Relaxed structures: amorphous Sb49In19Te32

A learned potential made each cell by melting and quenching, and DFT then relaxed it at 0 K.

A cell of the glass, with its volume free (19 In, 49 Sb and 32 Te atoms), relaxed in r2SCAN+rVV10:
100
Lattice="14.904 0 0 0 14.904 0 0 0 14.904" pbc="T T T"
Sb 11.887 3.152 0.357
In 7.435 9.736 0.48
In 11.52 13.945 0.555
Sb 3.337 8.98 0.731
Sb 11.062 5.949 0.856
Sb 4.171 4.551 1.016
Sb 2.166 12.899 0.991
Sb 5.105 13.192 0.974
Te 10.192 9.398 1.063
Sb 13.367 7.895 1.193
Te 9.368 2.206 1.722
Te 6.593 7.373 2.042
Te 13.837 12.448 2.137
Sb 0.106 5.804 2.307
Te 2.273 0.246 2.786
Te 13.448 2.385 2.777
Sb 11.308 0.591 3.062
Sb 1.964 7.849 3.059
Te 6.453 0.586 3.181
Sb 7.134 11.352 3.213
In 9.061 7.993 3.347
In 0.056 10.052 3.379
Te 10.539 5.545 3.619
Sb 4.516 3.626 3.743
Sb 11.145 11.06 3.924
Sb 4.319 11.323 4.051
Sb 8.451 13.744 4.122
In 7.917 3.169 4.378
Sb 1.679 3.339 4.447
In 0.013 13.984 4.367
In 13.246 6.18 4.544
In 4.314 14.168 4.625
Sb 4.266 6.262 4.764
Te 12.866 9.055 5.175
Sb 8.751 10.034 5.264
Te 1.409 11.65 5.37
Te 11.997 13.129 5.781
Te 9.966 1.545 5.966
Sb 7.107 5.745 6.099
Sb 0.474 1.273 6.274
Te 5.559 1.668 6.534
Te 5.109 10.012 6.474
Te 13.573 4.313 6.718
Sb 2.467 5.026 6.65
Te 0.923 7.589 6.821
Te 7.893 13.083 6.868
Sb 2.496 14.318 7.146
Te 9.844 5.63 7.239
Sb 5.544 4.277 8.006
Sb 11.729 11.454 8.008
Sb 8.113 0.735 8.114
In 9.595 9.184 8.129
Sb 14.535 10.862 8.136
In 11.273 3.001 8.154
In 3.08 8.838 8.204
Sb 6.784 7.687 8.35
Te 13.435 0.444 8.742
In 5.337 11.987 8.676
Sb 3.825 1.371 8.825
In 14.094 6.232 8.804
Sb 0.621 13.429 9.224
Sb 4.453 6.777 9.716
Sb 8.833 6.227 9.846
Sb 12.226 8.301 9.796
Te 7.579 10.595 9.939
Te 2.886 11.031 9.957
Sb 5.727 14.501 10.044
Sb 7.525 3.628 10.107
In 11.806 13.294 10.175
Te 9.917 0.452 10.401
Te 1.274 4.96 10.454
Sb 11.631 4.592 10.76
Sb 14.16 10.052 10.886
Sb 1.715 0.662 11.281
Sb 14.197 3.082 11.402
In 3.27 3.077 11.856
Sb 1.4 8.142 12.002
Sb 5.16 8.577 12.002
Te 10.096 11.042 11.997
Sb 5.674 4.666 12.091
Sb 3.831 13.742 12.097
Sb 13.855 12.805 12.166
Te 11.714 7.163 12.323
Sb 7.798 12.664 12.418
In 7.896 1.207 12.584
Te 9.928 3.612 12.835
Te 7.848 7.924 12.759
Te 13.091 0.532 13.54
In 14.302 6.955 13.57
Sb 3.558 6.84 13.702
Sb 5.568 11.229 13.78
Te 14.603 4.133 14.046
Te 12.125 11.4 13.967
Sb 5.1 0.534 14.059
Te 1.338 10.233 14.056
In 0.971 14.894 14.092
Sb 6.616 3.553 14.645
Sb 2.855 2.285 14.671
In 8.136 5.953 14.829
Te 8.691 14.081 14.802

A cell of the glass, with its volume free (19 In, 49 Sb and 32 Te atoms), relaxed in r2SCAN+rVV10:
100
Lattice="14.9356 0 0 0 14.9356 0 0 0 14.9356" pbc="T T T"
Te 4.816 9.722 0.057
Sb 13.324 2.707 0.618
Sb 3.24 12.914 0.757
Sb 1.364 6.723 0.855
In 2.692 0.745 1.143
Sb 1.146 3.158 1.274
In 10.989 8.181 1.352
Te 7.443 3.082 1.696
Te 8.598 6.611 1.659
Sb 1.14 9.418 1.909
In 6.515 0.4 2.106
Te 12.771 6.043 2.087
Sb 4.523 6.96 2.134
In 8.426 11.162 2.139
Te 11.183 0.89 2.288
In 12.202 12.456 2.449
Te 0.382 13.266 2.386
Sb 8.988 14.012 2.85
Sb 4.306 4.185 3.08
Te 5.799 11.594 3.197
In 9.777 3.088 3.407
In 14.376 1.159 3.514
Te 10.676 9.925 3.527
Te 4.218 0.731 3.747
Sb 13.976 8.572 3.799
Sb 6.938 7.232 3.882
Te 3.04 8.791 4.102
Sb 10.934 5.61 4.198
Sb 2.099 12.648 4.597
Te 2.028 4.172 4.769
In 1.066 6.863 4.904
Sb 6.458 4.605 5.005
Sb 12.258 14.017 5.066
In 5.855 9.727 5.351
In 6.2 13.769 5.354
Te 13.127 4.276 5.531
Sb 0.195 10.731 5.66
Sb 9.378 13.94 5.72
Te 9.244 1.939 5.986
Te 8.394 10.824 6.219
Sb 0.715 14.688 6.169
In 12.065 1.683 6.475
In 9.102 7.796 6.729
Te 12.088 8.757 6.898
Sb 5.296 6.083 7.146
Sb 13.695 12.771 7.2
Sb 4.271 1.791 7.299
Te 4.29 12.523 7.418
Sb 2.991 4.395 7.673
In 13.096 6.169 7.703
Te 0.977 6.86 7.782
Sb 4.476 9.719 7.873
In 1.538 9.69 7.995
Sb 7.175 0.54 8.247
Te 9.577 4.816 8.25
Sb 2.071 0.459 8.611
Sb 10.79 13.289 8.827
In 8.401 11.618 8.987
Sb 12.968 1.302 9.107
Sb 0.472 2.845 9.233
Sb 6.688 4.998 9.47
Sb 5.988 13.215 9.595
Sb 11.836 9.091 9.746
Sb 5.613 2.308 9.842
Te 9.036 8.883 9.77
Sb 9.353 0.466 10.112
Sb 10.783 3.019 10.188
Sb 12.17 6.228 10.39
Te 14.565 12.971 10.532
Te 3.801 4.987 10.644
In 0.472 10.122 10.694
Sb 3.358 7.76 10.973
Te 14.886 6.871 11.198
Te 6.135 8.298 11.202
Te 3.135 11.556 11.224
Sb 11.97 12.639 11.474
Sb 3.338 0.458 11.91
Sb 0.664 1.666 11.895
Sb 8.139 12.041 12.096
Te 7.866 3.348 12.311
Sb 7.417 14.857 12.4
Sb 11.75 0.446 12.497
In 5.567 10.847 12.526
Te 9.638 6.368 13.063
Te 13.467 4.159 13.157
Sb 1.865 13.208 13.189
Sb 1.71 3.829 13.442
Sb 11.117 8.775 13.51
Te 0.102 10.053 13.682
In 3.281 7.567 13.837
Te 4.244 2.195 13.943
Sb 14.065 7.303 13.889
Sb 7.235 7.799 14.004
Sb 9.529 0.006 14.335
Te 5.483 5.627 14.401
Sb 9.521 11.085 14.394
In 12.628 11.889 14.437
Sb 9.494 2.913 14.51
Te 13.744 14.878 14.548
Te 5.944 13.593 14.88

A cell of the glass, with its volume free (19 In, 49 Sb and 32 Te atoms), relaxed in r2SCAN+rVV10:
100
Lattice="14.8515 0 0 0 14.8515 0 0 0 14.8515" pbc="T T T"
Sb 0.062 13.752 0.127
Sb 4.145 14.452 0.111
Sb 1.612 10.649 0.187
Te 10.085 3.418 0.279
Sb 0.539 6.894 0.395
Sb 7.025 12.08 0.422
Sb 5.325 2.576 1.068
Sb 2.988 8.286 1.178
Te 9.296 10.671 1.311
Sb 13.78 3.687 1.353
Sb 13.828 9.026 1.546
Sb 7.891 1.313 1.784
Sb 10.836 14.182 2.13
Te 11.518 7.44 2.407
Sb 12.445 11.818 2.372
Te 5.36 10.475 2.528
Sb 7.277 8.419 2.726
Te 2.405 12.179 2.669
Sb 6.425 13.85 2.657
Te 1.594 1.481 2.804
In 3.342 4.202 2.774
Sb 7.571 4.909 2.942
Sb 0.556 5.45 2.861
Sb 11.432 3.478 3.016
Sb 14.715 13.558 3.184
In 2.21 9.412 3.721
In 4.388 0.995 3.817
Sb 5.306 6.478 3.786
Sb 12.481 0.96 3.88
Te 7.871 2.501 4.438
In 10.649 10.793 4.561
Sb 13.537 6.868 4.686
Sb 9.446 6.2 4.833
Te 8.347 13.071 4.764
Sb 8.441 8.858 5.34
In 5.877 11.469 5.336
Te 14.769 10.099 5.353
Sb 0.659 3.287 5.622
Te 3.694 3.379 5.637
Te 12.504 4.366 5.749
In 1.184 12.837 5.866
Te 4.115 13.787 5.959
Te 3.91 9.431 6.075
Te 12.495 12.644 6.362
Sb 11.064 0.395 6.452
Sb 5.846 7.195 6.521
Te 1.083 6.66 6.604
Sb 0.405 0.748 6.91
Te 7.791 4.817 6.895
Te 11.909 8.493 7.156
In 7.006 14.24 7.492
In 5.387 1.881 7.749
In 9.858 2.904 7.922
Sb 1.131 9.225 7.872
Sb 9.656 11.425 7.857
Sb 3.841 5.637 8.086
In 14.542 4.495 8.181
Te 6.772 11.214 8.161
Sb 12.943 1.564 8.369
Sb 9.403 7.725 8.483
Te 1.638 12.381 8.817
Sb 2.546 0.765 8.874
In 13.56 12.114 9.037
Sb 9.747 13.995 9.224
Sb 10.614 5.354 9.464
Sb 13.433 9.233 9.47
Sb 5.97 4.309 9.579
Te 1.933 3.571 9.817
Te 3.5 7.913 9.821
Sb 13.257 6.049 10.261
Sb 10.201 9.849 10.299
In 4.311 11.268 10.276
Sb 12.387 14.373 10.4
Sb 7.158 6.699 10.623
Te 5.547 14.275 10.576
Te 8.965 2.217 10.867
Te 1.097 1.023 11.328
In 8.087 13.075 11.336
In 1.337 6.414 11.415
Te 7.734 10.205 11.807
Sb 4.512 3.433 11.96
Sb 9.15 5.108 11.968
Te 13.419 3.849 12.132
Te 0.951 13.055 12.169
Te 0.74 9.274 12.347
Sb 5.289 7.685 12.633
In 11.214 2.133 12.718
Sb 11.303 7.507 12.809
Te 11.691 12.05 12.958
In 6.032 0.686 13.118
Sb 3.409 12.141 13.284
Te 3.461 5.618 13.456
Sb 6.84 3.449 13.62
In 13.054 9.604 13.694
Te 8.562 14.252 13.864
In 9.112 8.787 14.044
Sb 12.182 14.544 14.36
Te 7.082 6.872 14.719
Sb 1.796 1.269 14.826
In 12.101 5.595 14.808

A cell of the glass, with its volume free (19 In, 49 Sb and 32 Te atoms), relaxed in r2SCAN+rVV10:
100
Lattice="14.863 0 0 0 14.863 0 0 0 14.863" pbc="T T T"
Sb 7.044 8.558 0.299
Sb 7.605 2.536 0.415
Sb 3.662 2.686 0.795
In 1.248 5.817 1.228
In 13.04 2.252 1.281
Sb 3.65 7.507 1.41
Te 8.084 11.416 1.416
Te 12.275 12.339 1.355
In 9.79 13.752 1.424
Sb 5.908 4.379 1.797
In 0.432 10.72 1.757
Sb 11.23 8.643 1.902
In 4.17 0.07 2.031
Te 0.209 0.256 1.964
Sb 8.839 7.084 2.01
Te 6.966 0.735 2.603
In 12.77 4.833 2.551
Te 3.542 12.135 2.562
Te 10.715 1.211 2.685
Sb 1.633 3.438 2.769
Sb 5.416 9.181 2.98
Te 14.415 7.26 3.211
Sb 12.851 14.327 3.804
Te 10.154 4.46 3.912
In 6.834 12.693 3.953
Sb 3.328 5.219 4.135
In 11.808 10.411 4.197
Sb 6.508 7.036 4.643
Sb 2.97 8.949 4.749
Te 14.483 11.827 4.667
In 6.819 3.242 4.854
Te 10.156 12.65 4.924
Te 3.341 0.704 5.085
Sb 8.785 8.724 5.069
Sb 2.822 11.79 5.303
Te 14.28 3.955 5.367
Sb 1.023 6.451 5.533
Sb 10.259 6.297 6.04
Sb 0.691 0.534 6.343
Te 7.768 0.623 6.333
Sb 11.037 2.244 6.31
Sb 4.101 3.52 6.291
Te 12.711 8.709 6.485
Te 5.464 11.847 6.707
Sb 4.899 8.195 6.771
Sb 7.818 5.131 7.089
In 5.146 14.682 7.212
In 14.198 11.196 7.454
Sb 12.405 4.435 7.607
Sb 1.207 3.023 7.716
In 9.676 12.034 7.659
Te 8.472 9.303 7.903
Te 1.592 9.494 7.856
Te 12.056 0.151 8.071
Te 3.889 5.958 8.059
Sb 8.84 2.664 8.229
Te 1.256 13.499 8.381
In 11.184 8.795 8.896
In 4.144 10.373 8.945
Sb 5.847 2.858 9.305
Te 14.566 6.668 9.254
Sb 7.962 13.691 9.345
Te 12.043 11.541 9.354
Sb 13.748 2.51 9.485
Te 2.971 2.217 10.015
In 7.236 6.474 9.978
Sb 5.362 0.11 10.079
Te 10.479 4.636 10.077
In 10.277 0.368 10.322
In 0.342 0.236 10.591
In 1.402 8.469 10.647
Te 4.303 7.908 10.874
Te 7.675 11.384 11.107
Sb 11.62 7.242 11.298
Sb 3.633 12.037 11.254
Sb 14.339 4.746 11.352
Te 0.997 11.181 11.678
Te 6.501 4.023 11.792
Sb 2.31 4.41 11.855
Sb 10.781 12.927 12.114
Sb 10.13 2.677 12.16
Te 9.029 7.761 12.567
Te 12.707 9.765 12.627
Sb 13.214 14.345 12.637
Sb 2.14 0.255 12.878
Sb 4.827 9.909 12.856
Sb 12.86 2.31 13.228
Sb 5.575 1.601 13.396
Sb 1.163 7.081 13.376
In 7.208 12.417 13.723
Te 9.046 14.641 13.662
Sb 1.239 2.71 13.944
Te 4.723 13.562 14.263
Sb 9.559 5.61 14.426
Sb 12.411 5.581 14.464
Sb 5.449 6.219 14.453
Sb 2.476 9.444 14.489
Sb 0.324 13.351 14.481
Sb 10.55 10.431 14.636
Sb 13.664 8.17 14.737

A cell of the glass, with its volume free (19 In, 49 Sb and 32 Te atoms), relaxed in r2SCAN+rVV10:
100
Lattice="14.8548 0 0 0 14.8548 0 0 0 14.8548" pbc="T T T"
Sb 14.386 8.371 0.242
Te 11.48 3.313 0.254
Sb 7.01 9.039 0.349
Sb 0.844 4.24 0.392
In 3.318 7.794 0.53
Te 9.31 13.419 0.506
Sb 13.979 0.127 0.663
Te 12.788 10.716 0.794
Sb 2.025 11.776 0.772
In 11.226 0.582 1.387
Te 7.143 4.743 1.463
Sb 8.8 7.239 1.907
Sb 13.984 5.899 2.024
Sb 4.72 12.18 1.956
Te 3.672 0.533 2.147
Te 3.576 5.408 2.133
Sb 1.386 9.343 2.224
Sb 6.632 1.217 2.311
Sb 0.001 12.941 2.481
Sb 5.374 9.436 2.681
Sb 7.584 13.328 2.775
Te 10.269 9.575 3.067
Sb 0.713 2.359 3.229
Te 9.406 1.862 3.257
Te 10.687 5.391 3.634
Sb 1.467 6.478 3.701
Te 11.71 13.394 3.948
In 7.67 10.494 4.1
Te 12.947 2.504 4.41
In 14.19 10.177 4.409
In 8.025 4.525 4.505
Sb 1.368 14.557 4.458
Sb 5.428 2.984 4.715
Sb 9.2 14.385 5.048
Te 5.027 12.775 5.114
Te 1.763 4.018 5.328
Te 7.573 7.392 5.479
Sb 10.702 7.534 5.462
Sb 3.433 10.5 5.551
Te 13.764 7.387 5.683
Sb 13.612 0.076 5.836
In 11.665 11.08 5.785
Te 0.976 11.695 6.313
Sb 6.668 1.043 6.517
In 13.86 4.478 6.495
Te 8.76 11.56 6.539
In 3.114 1.209 6.603
Te 3.433 6.933 6.657
Sb 5.41 4.969 6.966
Sb 8.671 3.078 7.122
Sb 10.837 1.191 7.399
Te 10.988 5.205 7.353
Te 0.162 1.665 7.875
In 6.043 12.857 7.974
Sb 12.766 12.754 8.173
In 7.818 6.892 8.268
In 4.181 10.175 8.399
Te 3.766 3.414 8.58
Sb 13.438 8.049 8.734
Te 3.091 13.885 8.704
Te 9.585 9.167 9.208
Sb 14.554 5.431 9.316
In 2.302 6.606 9.276
Te 1.528 9.378 9.349
In 6.105 1.582 9.434
Sb 10.196 14.026 9.366
Sb 12.178 2.747 9.476
Sb 7.759 4.283 9.57
Te 5.648 8.009 9.805
Sb 14.641 14.376 9.78
Sb 11.127 6.809 9.944
In 12.747 11.198 10.572
Sb 3.982 11.797 10.819
In 3.819 0.844 10.941
Sb 6.815 12.335 11.029
Sb 12.154 0.382 11.169
Sb 8.387 0.874 11.187
Sb 9.924 3.281 11.17
Te 1.622 2.852 11.311
Sb 7.592 9.459 11.323
Sb 3.402 5.092 11.477
Te 12.87 8.61 11.704
Te 0.287 12.062 12.021
Sb 13.761 5.593 12.119
In 1.206 9.248 12.284
Te 10.621 12.134 12.364
Sb 8.524 6.164 12.739
Te 4.037 9.685 13.04
Sb 1.511 6.383 13.241
Te 3.231 14.011 13.197
Sb 13.838 2.913 13.315
Te 5.242 2.943 13.522
In 13.044 12.919 13.754
In 5.8 12.273 13.936
In 8.772 3.5 14.133
Sb 7.206 0.956 14.156
Sb 6.078 6.477 14.251
Sb 2.885 1.652 14.528
Sb 10.59 7.151 14.513
Sb 10.105 10.106 14.814
